Relaxed structures: R-3m Bi2GeTe4(0001) on Cmcm Al2TiO5(011)

6 cells of Bi2GeTe4(0001) on 2 of Al2TiO5(011), with [10-10] along [100]; the film is strained by +3.2% and −4.3% in the plane and +1.4% along its normal. The learned potential PET-MAD placed the film on the substrate, for up to three pairs of terminations. DFT then relaxed up to 6 Å on each side of the interface, with the rest of the substrate held and the rest of the film rigid, and the same atoms of each slab alone.

The interface (48 Al, 24 Bi, 12 Ge, 120 O, 48 Te and 24 Ti atoms), relaxed in r2SCAN+rVV10:
276
Lattice="7.1802 0 0 0 13.4145 0 0 0 61.44" pbc="T T F"
O 1.794 4.045 6.722
O 5.385 4.045 6.722
O 3.587 6.418 7.065
O 7.177 6.418 7.065
Ti 3.589 4.654 7.222
Ti 7.179 4.654 7.222
Al 1.795 2.239 7.452
Al 5.385 2.239 7.452
O 0 2.455 7.47
O 3.59 2.455 7.47
O 1.794 0.435 7.638
O 5.384 0.435 7.638
Al 3.589 7.832 8.139
Al 7.179 7.832 8.139
O 3.589 9.707 8.19
O 7.179 9.707 8.19
O 1.793 8.042 8.417
O 5.383 8.042 8.417
Al 1.794 9.977 8.738
Al 5.384 9.977 8.738
O 3.589 4.511 9.007
O 7.179 4.511 9.007
O 1.795 2.381 9.306
O 5.385 2.381 9.306
Ti 1.794 0.113 9.35
Ti 5.384 0.113 9.35
O 1.794 11.673 9.413
O 5.384 11.673 9.413
Al -0.001 2.61 9.544
Al 3.59 2.61 9.544
O 0 0.663 9.984
O 3.59 0.663 9.984
O 0 7.181 9.996
O 3.59 7.181 9.996
Ti 1.796 7.689 10.535
Ti 5.386 7.689 10.535
O 1.794 9.512 10.531
O 5.384 9.512 10.531
Al 0 5.22 10.669
Al 3.59 5.22 10.669
O 1.795 5.596 10.888
O 5.385 5.596 10.888
O 0 3.41 11.162
O 3.59 3.41 11.162
Al 1.795 11.203 11.3
Al 5.385 11.203 11.3
O 1.794 13.104 11.637
O 5.384 13.104 11.637
O 0 11.371 11.711
O 3.59 11.371 11.711
Al 3.589 13.339 12.04
Al 7.179 13.339 12.04
O 1.795 7.673 12.329
O 5.385 7.673 12.329
O 0 5.478 12.6
O 3.59 5.478 12.6
Al 1.795 5.852 12.846
Al 5.385 5.852 12.846
O 0 1.543 12.926
O 3.59 1.543 12.926
Ti 0 3.376 12.976
Ti 3.59 3.376 12.976
O 1.795 10.405 13.308
O 5.385 10.405 13.308
O 1.795 3.897 13.515
O 5.385 3.897 13.515
Ti 0 10.926 13.847
Ti 3.59 10.926 13.847
O 0 12.759 13.897
O 3.59 12.759 13.897
Al 1.795 8.45 13.977
Al 5.385 8.45 13.977
O 0 8.825 14.222
O 3.59 8.825 14.222
O 1.795 6.629 14.494
O 5.385 6.629 14.494
Al 0 0.966 14.728
Al 3.59 0.966 14.728
O 1.795 1.199 15.111
O 5.385 1.199 15.111
O 0 2.931 15.064
O 3.59 2.931 15.064
Al 1.795 3.164 15.446
Al 5.385 3.164 15.446
O 0 10.915 15.681
O 3.59 10.915 15.681
O 1.795 8.72 15.952
O 5.385 8.72 15.952
Al 0 9.095 16.198
Al 3.59 9.095 16.198
O 1.795 4.785 16.278
O 5.385 4.785 16.278
Ti 1.795 6.619 16.327
Ti 5.385 6.619 16.327
O 0 0.233 16.66
O 3.59 0.233 16.66
O 0 7.14 16.866
O 3.59 7.14 16.866
Ti 1.795 0.754 17.199
Ti 5.385 0.754 17.199
O 1.795 2.587 17.249
O 5.385 2.587 17.249
Al 0 11.693 17.329
Al 3.59 11.693 17.329
O 1.795 12.067 17.574
O 5.385 12.067 17.574
O 0 9.872 17.845
O 3.59 9.872 17.845
Al 1.795 4.209 18.08
Al 5.385 4.209 18.08
O 1.795 6.174 18.415
O 5.385 6.174 18.415
O 0 4.442 18.462
O 3.59 4.442 18.462
Al 0 6.407 18.798
Al 3.59 6.407 18.798
O 1.795 0.744 19.033
O 5.385 0.744 19.033
O 0 11.963 19.304
O 3.59 11.963 19.304
Al 1.795 12.337 19.549
Al 5.385 12.337 19.549
O 0 8.028 19.629
O 3.59 8.028 19.629
Ti 0 9.861 19.679
Ti 3.59 9.861 19.679
O 1.795 3.476 20.012
O 5.385 3.476 20.012
O 1.795 10.383 20.218
O 5.385 10.383 20.218
Ti 0 3.997 20.551
Ti 3.59 3.997 20.551
O 0 5.83 20.6
O 3.59 5.83 20.6
Al 1.795 1.521 20.68
Al 5.385 1.521 20.68
O 0 1.895 20.926
O 3.59 1.895 20.926
O 1.793 13.108 21.188
O 5.387 13.108 21.188
Al 0 7.447 21.489
Al 3.59 7.447 21.488
O 0 9.411 21.819
O 3.59 9.414 21.821
O 1.795 7.681 21.889
O 5.384 7.681 21.889
Al 1.794 9.581 22.235
Al 5.386 9.581 22.236
O 0 3.968 22.373
O 3.59 3.975 22.369
O 1.795 1.775 22.638
O 5.385 1.775 22.638
Al 0 2.161 22.871
Al 3.59 2.162 22.856
O 1.787 11.269 22.994
O 5.393 11.269 22.994
Ti 1.79 13.1 22.989
Ti 5.389 13.1 22.989
O 0 0.198 23.538
O 3.59 0.18 23.523
O 0 6.72 23.549
O 3.59 6.718 23.55
Al -0.001 4.758 23.998
Al 3.59 4.761 24.001
O 1.792 9.112 24.119
O 5.388 9.112 24.119
O 1.789 5.011 24.227
O 5.391 5.01 24.227
Ti 1.794 7.256 24.191
Ti 5.386 7.256 24.192
O 0 2.864 24.534
O 3.59 2.864 24.508
Al 1.789 10.803 24.791
Al 5.39 10.803 24.791
O 1.791 12.733 25.101
O 5.388 12.733 25.101
O 3.589 11.064 25.331
O -0.001 11.068 25.351
Al 3.589 12.934 25.368
Al -0.001 12.951 25.4
O 1.792 6.955 25.913
O 5.387 6.955 25.913
O 3.589 4.93 26.008
O -0.001 4.926 26.058
Al 1.797 5.141 26.086
Al 5.382 5.141 26.086
Ti 3.589 2.702 26.296
Ti 7.179 2.721 26.333
O 3.588 0.936 26.413
O 7.179 0.954 26.474
O 1.813 3.335 26.756
O 5.366 3.334 26.755
Te 0.068 8.104 29.344
Te 3.661 5.868 29.412
Te 3.662 10.364 29.356
Te 0.072 12.58 29.398
Te 3.654 1.451 29.517
Te 0.049 3.626 29.544
Bi 4.797 8.134 31.109
Bi 1.188 10.342 31.1
Bi 1.186 1.38 31.222
Bi 4.748 3.658 31.235
Bi 1.194 5.946 31.19
Bi 4.795 12.545 31.171
Te 5.877 1.395 33.294
Te 2.275 3.648 33.291
Te 5.901 5.924 33.282
Te 2.317 8.111 33.267
Te 5.903 10.349 33.252
Te 2.308 12.559 33.276
Ge 3.409 1.413 34.938
Ge 7 3.648 34.938
Ge 3.409 5.884 34.938
Ge 7 8.12 34.938
Ge 3.409 10.356 34.938
Ge 7 12.592 34.938
Te 0.992 1.41 36.598
Te 4.583 3.646 36.598
Te 0.992 5.881 36.598
Te 4.583 8.117 36.598
Te 0.992 10.353 36.598
Te 4.583 12.589 36.598
Bi 5.758 1.414 38.711
Bi 2.168 3.649 38.711
Bi 5.758 5.885 38.711
Bi 2.168 8.121 38.711
Bi 5.758 10.357 38.711
Bi 2.168 12.592 38.711
Te 3.313 1.409 40.467
Te 6.903 3.645 40.467
Te 3.313 5.881 40.467
Te 6.903 8.117 40.467
Te 3.313 10.352 40.467
Te 6.903 12.588 40.467
Te 1.121 1.411 43.7
Te 4.711 3.647 43.7
Te 1.121 5.883 43.7
Te 4.711 8.118 43.7
Te 1.121 10.354 43.7
Te 4.711 12.59 43.7
Bi 5.852 1.416 45.457
Bi 2.262 3.651 45.457
Bi 5.852 5.887 45.457
Bi 2.262 8.123 45.457
Bi 5.852 10.359 45.457
Bi 2.262 12.595 45.457
Te 3.443 1.409 47.57
Te 7.034 3.645 47.57
Te 3.443 5.88 47.57
Te 7.034 8.116 47.57
Te 3.443 10.352 47.57
Te 7.034 12.588 47.57
Ge 1.016 1.413 49.226
Ge 4.606 3.648 49.226
Ge 1.016 5.884 49.226
Ge 4.606 8.12 49.226
Ge 1.016 10.356 49.226
Ge 4.606 12.592 49.226
Te 5.726 1.411 50.872
Te 2.136 3.647 50.872
Te 5.726 5.883 50.872
Te 2.136 8.118 50.872
Te 5.726 10.354 50.872
Te 2.136 12.59 50.872
Bi 3.255 1.416 52.993
Bi 6.845 3.651 52.993
Bi 3.255 5.887 52.993
Bi 6.845 8.123 52.993
Bi 3.255 10.359 52.993
Bi 6.845 12.594 52.993
Te 0.787 1.412 54.742
Te 4.377 3.647 54.742
Te 0.787 5.883 54.742
Te 4.377 8.119 54.742
Te 0.787 10.355 54.742
Te 4.377 12.59 54.742

The strained slab of R-3m Bi2GeTe4(0001) alone (24 Bi, 12 Ge and 48 Te atoms), relaxed in r2SCAN+rVV10:
84
Lattice="7.1802 0 0 0 13.4145 0 0 0 38.4" pbc="T T F"
Te 3.651 1.4 6.544
Te 0.06 3.637 6.544
Te 3.65 5.873 6.545
Te 0.06 8.108 6.546
Te 3.65 10.344 6.546
Te 0.06 12.579 6.545
Bi 1.183 1.403 8.287
Bi 4.773 3.638 8.287
Bi 1.182 5.873 8.288
Bi 4.773 8.109 8.289
Bi 1.182 10.346 8.289
Bi 4.773 12.581 8.289
Te 5.889 1.401 10.395
Te 2.299 3.636 10.395
Te 5.888 5.871 10.396
Te 2.298 8.108 10.396
Te 5.888 10.344 10.396
Te 2.299 12.58 10.395
Ge 3.406 1.403 12.054
Ge 6.997 3.639 12.054
Ge 3.406 5.875 12.054
Ge 6.997 8.111 12.054
Ge 3.406 10.346 12.054
Ge 6.997 12.582 12.054
Te 0.989 1.401 13.714
Te 4.579 3.636 13.714
Te 0.989 5.872 13.714
Te 4.579 8.108 13.714
Te 0.989 10.344 13.714
Te 4.579 12.579 13.714
Bi 5.755 1.404 15.828
Bi 2.165 3.64 15.828
Bi 5.755 5.876 15.828
Bi 2.165 8.111 15.828
Bi 5.755 10.347 15.828
Bi 2.165 12.583 15.828
Te 3.31 1.4 17.584
Te 6.9 3.636 17.584
Te 3.31 5.871 17.584
Te 6.9 8.107 17.584
Te 3.31 10.343 17.584
Te 6.9 12.579 17.584
Te 1.118 1.402 20.817
Te 4.708 3.637 20.817
Te 1.118 5.873 20.817
Te 4.708 8.109 20.817
Te 1.118 10.345 20.817
Te 4.708 12.58 20.817
Bi 5.849 1.406 22.574
Bi 2.259 3.642 22.574
Bi 5.849 5.878 22.574
Bi 2.259 8.114 22.574
Bi 5.849 10.349 22.574
Bi 2.259 12.585 22.574
Te 3.44 1.399 24.687
Te 7.031 3.635 24.687
Te 3.44 5.871 24.687
Te 7.031 8.107 24.687
Te 3.44 10.342 24.687
Te 7.031 12.578 24.687
Ge 1.013 1.403 26.343
Ge 4.603 3.639 26.343
Ge 1.013 5.875 26.343
Ge 4.603 8.111 26.343
Ge 1.013 10.346 26.343
Ge 4.603 12.582 26.343
Te 5.723 1.402 27.989
Te 2.133 3.637 27.989
Te 5.723 5.873 27.989
Te 2.133 8.109 27.989
Te 5.723 10.345 27.989
Te 2.133 12.58 27.989
Bi 3.252 1.406 30.109
Bi 6.842 3.642 30.109
Bi 3.252 5.878 30.109
Bi 6.842 8.113 30.109
Bi 3.252 10.349 30.109
Bi 6.842 12.585 30.109
Te 0.784 1.402 31.858
Te 4.374 3.638 31.858
Te 0.784 5.874 31.858
Te 4.374 8.11 31.858
Te 0.784 10.345 31.858
Te 4.374 12.581 31.858
